Relaxed crystal structures

AgInTe2 (I41/amd), relaxed in r2SCAN:
{"group": "I4_1/amd", "origin": 1, "cell": {"a": 5.994, "c": 12.162}, "sites": [["Ag", "4a", 0, 0, 0], ["In", "4b", 0, 0, 0.5], ["Te", "8e", 0, 0, 0.2522]]}

AgInTe2 (P-3m1), relaxed in r2SCAN:
{"group": "P-3m1", "cell": {"a": 4.234, "c": 7.126}, "sites": [["Ag", "1a", 0, 0, 0], ["In", "1b", 0, 0, 0.5], ["Te", "2d", "1/3", "2/3", 0.2492]]}

AgInTe2 (Fd-3m), relaxed in r2SCAN:
{"group": "Fd-3m", "origin": 2, "cell": {"a": 12.033}, "sites": [["Ag", "16c", 0, 0, 0], ["In", "16d", 0.5, 0.5, 0.5], ["Te", "32e", 0.249, 0.249, 0.249]]}

AgInTe2 (P4/mmm), relaxed in r2SCAN:
{"group": "P4/mmm", "cell": {"a": 4.27, "c": 5.983}, "sites": [["Ag", "1a", 0, 0, 0], ["In", "1d", 0.5, 0.5, 0.5], ["Te", "1b", 0, 0, 0.5], ["Te", "1c", 0.5, 0.5, 0]]}

AgInTe2 (Fm-3m), relaxed in r2SCAN:
{"group": "Fm-3m", "cell": {"a": 7.486}, "sites": [["Ag", "4a", 0, 0, 0], ["In", "4b", 0.5, 0.5, 0.5], ["Te", "8c", 0.25, 0.25, 0.25]]}
